Relaxed structures: R-3m RbHoO2(0001) on I-42d MgGeP2(100)

6 cells of RbHoO2(0001) on 1 of MgGeP2(100), with [1-100] along [010]; the film is strained by +2.4% and −3.7% in the plane and +0.4% along its normal. The learned potential PET-MAD placed the film on the substrate, for up to three pairs of terminations. DFT then relaxed up to 6 Å on each side of the interface, with the rest of the substrate held and the rest of the film rigid, and the same atoms of each slab alone.

The interface (14 Ge, 18 Ho, 14 Mg, 36 O, 28 P and 18 Rb atoms), relaxed in r2SCAN+rVV10:
128
Lattice="5.7457 0 0 0 10.5878 0 0 0 56" pbc="T T F"
P 0.768 8.489 7.042
P 5 6.987 7.246
Mg 2.767 7.796 8.459
Ge 2.406 3.184 8.732
Mg 0.284 10.153 8.803
Ge 5.506 5.594 8.925
P 4.334 3.839 9.851
P 1.694 1.324 9.997
P 1.367 6.554 10.246
P 4.221 9.187 10.246
Mg 0.039 2.579 11.529
Mg 2.969 5.184 11.603
Ge 0.014 7.936 11.556
Ge 2.885 10.585 11.551
P 1.436 9.264 12.824
P 4.136 1.323 12.998
P 4.483 6.617 12.998
P 1.436 3.97 13.171
Mg 0 0 14.434
Ge 2.873 2.647 14.434
Ge 0 5.294 14.434
Mg 2.873 7.941 14.434
P 4.309 3.97 15.697
P 1.61 1.323 15.87
P 1.263 6.617 15.87
P 4.309 9.264 16.044
Ge 2.873 0 17.307
Mg 0 2.647 17.307
Mg 2.873 5.294 17.307
Ge 0 7.941 17.307
P 1.436 9.264 18.57
P 4.136 1.323 18.743
P 4.483 6.617 18.743
P 1.436 3.97 18.917
Mg 0 0 20.18
Ge 2.873 2.647 20.18
Ge 0 5.294 20.18
Mg 2.873 7.941 20.18
P 4.309 3.97 21.443
P 1.61 1.323 21.616
P 1.263 6.617 21.616
P 4.298 9.322 21.81
Mg 2.747 5.163 22.998
Ge 5.734 7.956 23.034
Ge 2.869 0.062 23.11
Mg 5.73 2.585 23.096
P 4.368 6.538 24.278
P 1.497 9.218 24.368
P 4.094 1.369 24.646
P 1.442 3.86 24.769
Ge 5.664 5.323 25.72
Mg 5.322 10.043 25.747
Ge 3.292 3.183 26.024
Mg 2.846 7.682 25.987
P 0.61 6.844 27.294
P 4.823 8.383 27.541
Rb 1.902 2.105 29.846
Rb 4.07 5.62 29.763
Rb 1.878 8.894 29.837
O 2.894 0.209 31.779
O 2.942 3.742 31.811
O 2.944 7.239 31.833
O 0.126 1.972 31.858
O 0.033 5.493 31.893
O 0.127 9.014 31.892
Ho 3.888 1.962 32.866
Ho 0.991 3.747 32.916
Ho 0.991 7.236 32.921
Ho 3.885 9.024 32.861
Ho 1.001 0.2 32.955
Ho 3.858 5.489 33.006
O 4.794 0.203 34.071
O 1.971 1.97 34.1
O 4.808 3.712 34.104
O 1.933 5.486 34.136
O 4.805 7.266 34.11
O 1.973 9.021 34.105
Rb 2.856 0.197 36.177
Rb 5.729 1.962 36.177
Rb 2.856 3.727 36.177
Rb 5.729 5.491 36.177
Rb 2.856 7.256 36.177
Rb 5.729 9.02 36.177
O 0.959 0.197 38.282
O 3.832 1.962 38.282
O 0.959 3.726 38.282
O 3.832 5.491 38.282
O 0.959 7.256 38.282
O 3.832 9.02 38.282
Ho 4.771 0.197 39.428
Ho 1.899 1.962 39.428
Ho 4.771 3.726 39.428
Ho 1.899 5.491 39.428
Ho 4.771 7.255 39.428
Ho 1.899 9.02 39.428
O 2.838 0.197 40.574
O 5.711 1.962 40.574
O 2.838 3.726 40.574
O 5.711 5.491 40.574
O 2.838 7.255 40.574
O 5.711 9.02 40.574
Rb 0.941 0.197 42.678
Rb 3.813 1.962 42.678
Rb 0.941 3.727 42.678
Rb 3.813 5.491 42.678
Rb 0.941 7.256 42.678
Rb 3.813 9.02 42.678
O 1.809 1.958 44.729
O 1.809 5.487 44.729
O 1.809 9.017 44.729
O 4.75 0.193 44.78
O 4.75 3.722 44.78
O 4.75 7.252 44.78
Ho 2.792 0.193 45.877
Ho 2.792 3.722 45.877
Ho 2.792 7.252 45.877
Ho 5.648 1.958 46.004
Ho 5.648 5.487 46.004
Ho 5.648 9.016 46.004
O 3.663 1.959 47.015
O 3.663 5.488 47.015
O 3.663 9.017 47.015
O 0.903 0.194 47.123
O 0.903 3.723 47.123
O 0.903 7.252 47.123
Rb 1.892 1.959 48.975
Rb 1.892 5.488 48.975
Rb 1.892 9.018 48.975

The strained slab of R-3m RbHoO2(0001) alone (18 Ho, 36 O and 18 Rb atoms), relaxed in r2SCAN+rVV10:
72
Lattice="5.7457 0 0 0 10.5878 0 0 0 33.6" pbc="T T F"
Rb 4.03 5.482 7.327
Rb 1.917 2.036 7.35
Rb 1.914 8.914 7.351
O 2.887 0.183 9.119
O 0.123 1.96 9.216
O 2.948 3.734 9.165
O 0.027 5.477 9.248
O 2.948 7.22 9.165
O 0.123 8.994 9.216
Ho 3.897 1.945 10.266
Ho 0.994 3.73 10.304
Ho 0.994 7.223 10.305
Ho 3.896 9.008 10.267
Ho 1.005 0.183 10.357
Ho 3.871 5.476 10.447
O 4.791 0.183 11.436
O 1.973 1.955 11.466
O 4.808 3.697 11.482
O 1.927 5.477 11.508
O 4.807 7.256 11.483
O 1.973 8.999 11.467
Rb 2.854 0.183 13.571
Rb 5.727 1.948 13.571
Rb 2.854 3.713 13.571
Rb 5.727 5.477 13.571
Rb 2.854 7.242 13.571
Rb 5.727 9.007 13.571
O 0.957 0.183 15.675
O 3.83 1.948 15.675
O 0.957 3.712 15.675
O 3.83 5.477 15.675
O 0.957 7.242 15.675
O 3.83 9.006 15.675
Ho 4.77 0.183 16.821
Ho 1.897 1.948 16.821
Ho 4.77 3.712 16.821
Ho 1.897 5.477 16.821
Ho 4.77 7.242 16.821
Ho 1.897 9.006 16.821
O 2.836 0.183 17.968
O 5.709 1.948 17.968
O 2.836 3.712 17.968
O 5.709 5.477 17.968
O 2.836 7.242 17.968
O 5.709 9.006 17.968
Rb 0.939 0.183 20.071
Rb 3.812 1.948 20.071
Rb 0.939 3.713 20.071
Rb 3.812 5.477 20.071
Rb 0.939 7.242 20.071
Rb 3.812 9.007 20.071
O 1.807 1.944 22.122
O 1.807 5.473 22.122
O 1.807 9.003 22.122
O 4.748 0.179 22.173
O 4.748 3.708 22.173
O 4.748 7.238 22.173
Ho 2.79 0.179 23.27
Ho 2.79 3.708 23.27
Ho 2.79 7.238 23.27
Ho 5.646 1.944 23.397
Ho 5.646 5.473 23.397
Ho 5.646 9.002 23.397
O 3.661 1.945 24.409
O 3.661 5.474 24.409
O 3.661 9.003 24.409
O 0.901 0.18 24.517
O 0.901 3.709 24.517
O 0.901 7.238 24.517
Rb 1.89 1.945 26.368
Rb 1.89 5.474 26.368
Rb 1.89 9.004 26.368

The interface (14 Ge, 18 Ho, 14 Mg, 36 O, 28 P and 18 Rb atoms), relaxed in r2SCAN+rVV10:
128
Lattice="5.7457 0 0 0 10.5878 0 0 0 56" pbc="T T F"
P 3.9 5.692 7.133
P 2.239 4.255 7.314
Ge 3.332 2.536 8.571
Ge 0.035 5.057 8.626
Mg 3.176 7.465 8.762
Mg 5.265 0.74 8.983
P 1.728 1.377 9.926
P 1.16 6.672 9.933
P 4.499 3.845 10.125
P 4.306 9.283 10.144
Mg 2.848 5.29 11.433
Ge 2.838 10.586 11.446
Ge 0.003 7.956 11.469
Mg 0.169 2.516 11.597
P 1.436 9.264 12.735
P 4.136 1.323 12.909
P 4.483 6.617 12.909
P 1.436 3.97 13.082
Mg 0 0 14.345
Ge 2.873 2.647 14.345
Ge 0 5.294 14.345
Mg 2.873 7.941 14.345
P 4.309 3.97 15.608
P 1.61 1.323 15.781
P 1.263 6.617 15.781
P 4.309 9.264 15.955
Ge 2.873 0 17.218
Mg 0 2.647 17.218
Mg 2.873 5.294 17.218
Ge 0 7.941 17.218
P 1.436 9.264 18.481
P 4.136 1.323 18.654
P 4.483 6.617 18.654
P 1.436 3.97 18.828
Mg 0 0 20.091
Ge 2.873 2.647 20.091
Ge 0 5.294 20.091
Mg 2.873 7.941 20.091
P 4.309 3.97 21.354
P 1.61 1.323 21.527
P 1.263 6.617 21.527
P 4.33 9.199 21.69
Mg 0.001 2.669 22.894
Mg 2.925 5.315 22.94
Ge 2.876 10.501 22.928
Ge 0.004 7.966 23.065
P 4.149 1.244 24.308
P 1.372 9.436 24.359
P 1.488 3.941 24.521
P 4.512 6.563 24.502
Mg 0.452 1.439 25.742
Mg 2.497 7.558 25.66
Ge 2.943 2.552 25.773
Ge 0.131 5.227 25.96
P 4.74 3.362 26.964
P 1.142 6.553 27.486
Rb 3.523 5.006 29.716
Rb 3.59 8.43 29.743
Rb 3.535 1.483 29.755
O 4.551 3.192 31.707
O 4.553 6.735 31.713
O 4.557 10.256 31.679
O 1.798 1.436 31.802
O 1.8 4.96 31.831
O 1.806 8.49 31.802
Ho 5.552 1.432 32.762
Ho 5.546 4.962 32.754
Ho 5.555 8.493 32.763
Ho 2.666 3.198 32.897
Ho 2.666 6.727 32.897
Ho 2.67 10.256 32.88
O 3.65 1.427 34.033
O 0.703 3.193 33.984
O 3.651 4.962 34.041
O 0.705 6.732 33.984
O 3.651 8.498 34.034
O 0.71 10.256 33.976
Rb 1.656 1.433 36.082
Rb 4.529 3.197 36.082
Rb 1.656 4.962 36.082
Rb 4.529 6.726 36.082
Rb 1.656 8.491 36.082
Rb 4.529 10.256 36.082
O 5.505 1.432 38.186
O 2.632 3.197 38.186
O 5.505 4.962 38.186
O 2.632 6.726 38.186
O 5.505 8.491 38.186
O 2.632 10.256 38.186
Ho 3.572 1.432 39.333
Ho 0.699 3.197 39.333
Ho 3.572 4.962 39.333
Ho 0.699 6.726 39.333
Ho 3.572 8.491 39.333
Ho 0.699 10.255 39.333
O 1.638 1.432 40.479
O 4.511 3.197 40.479
O 1.638 4.962 40.479
O 4.511 6.726 40.479
O 1.638 8.491 40.479
O 4.511 10.255 40.479
Rb 5.487 1.433 42.583
Rb 2.614 3.197 42.583
Rb 5.487 4.962 42.583
Rb 2.614 6.726 42.583
Rb 5.487 8.491 42.583
Rb 2.614 10.256 42.583
O 3.482 1.429 44.634
O 3.482 4.958 44.634
O 3.482 8.487 44.634
O 0.678 3.193 44.684
O 0.678 6.722 44.684
O 0.678 10.252 44.684
Ho 4.465 3.193 45.782
Ho 4.465 6.722 45.782
Ho 4.465 10.252 45.782
Ho 1.576 1.428 45.908
Ho 1.576 4.958 45.908
Ho 1.576 8.487 45.908
O 5.337 1.429 46.92
O 5.337 4.959 46.92
O 5.337 8.488 46.92
O 2.577 3.193 47.028
O 2.577 6.723 47.028
O 2.577 10.252 47.028
Rb 3.565 1.43 48.88
Rb 3.565 4.959 48.88
Rb 3.565 8.488 48.88
